Relaxed surfaces of La2Rh3Si5 (Ibam)

Miller indices refer to the conventional cell with roughly a = 10.0 Å, b = 11.9 Å, c = 5.9 Å. A slab's termination, or an adsorbate's site, needn't be the most stable one. Unless it was free, the lattice is the bulk crystal's, which may come from another functional.

A (010) slab with O added as an adsorbate (16 La, 1 O, 24 Rh and 40 Si atoms), relaxed in RPBE with the first 40 atoms held:
81
Lattice="5.9274 10.1023 0 -5.9274 10.1023 0 0 0 28.2377" pbc="T T F"
Si -4.446 10.102 7.013
Si -1.482 10.102 7.013
Si 1.482 10.102 7.013
Si 4.446 10.102 7.013
Rh 0 1.411 8.216
La 0 7.531 8.24
Rh -2.964 8.692 8.216
Rh 2.964 8.692 8.216
Rh 0 11.513 8.216
La -2.964 12.674 8.24
La 2.964 12.674 8.24
La 0 17.633 8.24
Si 0 3.707 8.711
Si -2.964 6.395 8.711
Si 2.964 6.395 8.711
Si 0 13.81 8.711
Si -4.446 10.102 9.644
Si -1.482 10.102 9.644
Si 1.482 10.102 9.644
Si 4.446 10.102 9.644
Rh -1.482 5.051 10.003
Rh 1.482 5.051 10.003
Rh -1.482 15.153 10.003
Rh 1.482 15.153 10.003
Si 0 6.645 11.191
Si -2.964 13.559 11.191
Si 2.964 13.559 11.191
Si 0 16.748 11.191
La 0 2.293 11.441
La -2.964 7.809 11.441
La 2.964 7.809 11.441
Rh 0 9.106 11.418
Rh -2.964 11.098 11.418
Rh 2.964 11.098 11.418
La 0 12.395 11.441
Rh 0 19.209 11.418
Si -1.482 5.051 12.583
Si 1.482 5.051 12.583
Si -1.482 15.153 12.583
Si 1.482 15.153 12.583
Si -4.435 10.1 13.152
Si -1.489 10.098 13.153
Si 1.489 10.098 13.153
Si 4.435 10.1 13.152
Rh 0 4.043 14.322
Rh -2.961 6.035 14.323
Rh 2.961 6.035 14.323
La 0 7.359 14.313
La -2.96 12.862 14.301
La 2.96 12.862 14.301
Rh 0 14.154 14.33
La 0 17.465 14.3
Si 0 1.6 14.521
Si 0 11.698 14.525
Si -2.965 8.5 14.551
Si 2.965 8.5 14.551
Rh -4.42 10.144 15.723
Rh -1.502 10.124 15.724
Rh 1.502 10.124 15.724
Rh 4.42 10.144 15.723
Si -1.439 5.037 16.088
Si 1.439 5.037 16.088
Si -1.451 15.169 16.084
Si 1.451 15.169 16.084
Si 0 8.82 17.042
Si 0 18.949 17.018
Si -2.956 11.516 17.056
Si 2.956 11.516 17.056
La 0 2.307 17.546
Rh 0 6.5 17.528
La -2.968 7.559 17.501
La 2.968 7.559 17.501
La 0 12.39 17.528
Rh 0 16.668 17.484
Rh -2.972 13.848 17.599
Rh 2.972 13.848 17.599
Si -1.308 4.964 18.723
Si 1.308 4.964 18.723
Si -1.212 14.996 18.667
Si 1.212 14.996 18.667
O 0 4.019 19.484

A (010) slab (16 La, 24 Rh and 40 Si atoms), relaxed in RPBE with the first 40 atoms held:
80
Lattice="5.9274 10.1023 0 -5.9274 10.1023 0 0 0 28.2377" pbc="T T F"
Si -4.446 10.102 7.013
Si -1.482 10.102 7.013
Si 1.482 10.102 7.013
Si 4.446 10.102 7.013
Rh 0 1.411 8.216
La 0 7.531 8.24
Rh -2.964 8.692 8.216
Rh 2.964 8.692 8.216
Rh 0 11.513 8.216
La -2.964 12.674 8.24
La 2.964 12.674 8.24
La 0 17.633 8.24
Si 0 3.707 8.711
Si -2.964 6.395 8.711
Si 2.964 6.395 8.711
Si 0 13.81 8.711
Si -4.446 10.102 9.644
Si -1.482 10.102 9.644
Si 1.482 10.102 9.644
Si 4.446 10.102 9.644
Rh -1.482 5.051 10.003
Rh 1.482 5.051 10.003
Rh -1.482 15.153 10.003
Rh 1.482 15.153 10.003
Si 0 6.645 11.191
Si -2.964 13.559 11.191
Si 2.964 13.559 11.191
Si 0 16.748 11.191
La 0 2.293 11.441
La -2.964 7.809 11.441
La 2.964 7.809 11.441
Rh 0 9.106 11.418
Rh -2.964 11.098 11.418
Rh 2.964 11.098 11.418
La 0 12.395 11.441
Rh 0 19.209 11.418
Si -1.482 5.051 12.583
Si 1.482 5.051 12.583
Si -1.482 15.153 12.583
Si 1.482 15.153 12.583
Si -4.435 10.097 13.153
Si -1.492 10.097 13.153
Si 1.492 10.097 13.153
Si 4.435 10.097 13.153
Rh 0 4.057 14.337
Rh -2.965 6.029 14.322
Rh 2.965 6.029 14.322
La 0 7.357 14.301
La -2.964 12.864 14.299
La 2.964 12.864 14.299
Rh 0 14.16 14.337
La 0 17.46 14.303
Si 0 1.602 14.524
Si 0 11.705 14.524
Si -2.964 8.496 14.561
Si 2.964 8.496 14.561
Rh -4.42 10.138 15.716
Rh -1.507 10.138 15.715
Rh 1.507 10.138 15.715
Rh 4.42 10.138 15.716
Si -1.466 5.052 16.096
Si 1.466 5.052 16.096
Si -1.464 15.154 16.097
Si 1.464 15.154 16.097
Si 0 8.835 17.013
Si -2.963 11.522 17.048
Si 2.963 11.522 17.048
Si 0 18.938 17.014
La 0 2.301 17.522
Rh 0 6.548 17.468
La -2.964 7.535 17.524
La 2.964 7.535 17.524
La 0 12.403 17.523
Rh 0 16.652 17.47
Rh -2.963 13.843 17.612
Rh 2.963 13.843 17.612
Si -1.209 4.898 18.693
Si 1.209 4.898 18.693
Si -1.21 15.001 18.694
Si 1.21 15.001 18.694
